Relaxed point defects in SeMg2Te3Cd2 (P-4m2)

Each is one defect in a periodic cell, named by the atoms that it adds and removes. Nearby atoms may have rearranged, and its site needn't be the most stable one. Unless it was free, the lattice is the bulk crystal's, which may come from another functional.

One Te vacancy (Cd16Mg16Se8Te23), relaxed in r2SCAN:
63
Lattice="-9.0672 -9.0672 0 0 -18.1345 0 0 9.0672 12.6325" pbc="T T T"
Se -4.533 -13.598 0.029
Se 0.001 -9.064 0.017
Se -4.533 -4.53 0.029
Mg 0.001 -15.841 1.323
Mg 0.001 -11.341 1.349
Mg 0.001 -6.787 1.349
Mg 0.001 -2.287 1.323
Mg -4.491 -20.373 1.361
Mg -4.491 -15.89 1.361
Mg -4.575 -11.306 1.361
Mg -4.575 -6.822 1.361
Te -6.783 -20.391 2.945
Te -6.783 -15.871 2.945
Te -2.283 -11.324 2.945
Te -2.283 -6.804 2.945
Te -2.228 -15.977 2.971
Te -6.838 -11.218 2.971
Te -6.838 -6.91 2.971
Te -2.228 -2.151 2.971
Cd -2.32 -13.666 4.535
Cd -6.746 -13.529 4.535
Cd -6.746 -4.599 4.535
Cd -2.32 -4.462 4.535
Cd -6.633 -18.131 4.664
Cd -2.433 -9.064 4.664
Cd -7.66 -9.064 4.885
Cd -1.405 0.003 4.885
Te 0.001 -13.586 6.217
Te -4.867 -9.064 6.172
Te 0.001 -9.064 6.224
Te 0.001 -4.542 6.217
Te -4.198 0.003 6.172
Te -4.533 -13.598 6.293
Te -4.533 -4.53 6.293
Cd -4.556 -15.935 7.888
Cd -4.51 -11.26 7.888
Cd 0.001 -11.306 7.941
Cd -4.51 -6.868 7.888
Cd 0.001 -6.822 7.941
Cd -4.556 -2.193 7.888
Cd 0.001 -2.692 8.25
Cd 0.001 2.698 8.25
Te -6.789 -15.863 9.632
Te -2.277 -11.332 9.632
Te -2.277 -6.796 9.632
Te -6.789 -2.265 9.632
Te -6.743 -11.317 9.683
Te -6.743 -6.811 9.683
Te -2.322 -2.25 9.683
Te -2.322 2.256 9.683
Mg -6.772 -13.612 11.299
Mg -6.814 -9.064 11.332
Mg -2.25 -9.064 11.265
Mg -6.772 -4.516 11.299
Mg -2.294 -4.544 11.299
Mg -6.816 0.003 11.265
Mg -2.252 0.003 11.332
Mg -2.294 4.551 11.299
Se -4.524 -9.064 12.603
Se 0.001 -9.064 12.603
Se 0.001 -4.514 12.59
Se -4.542 0.003 12.603
Se 0.001 4.521 12.59
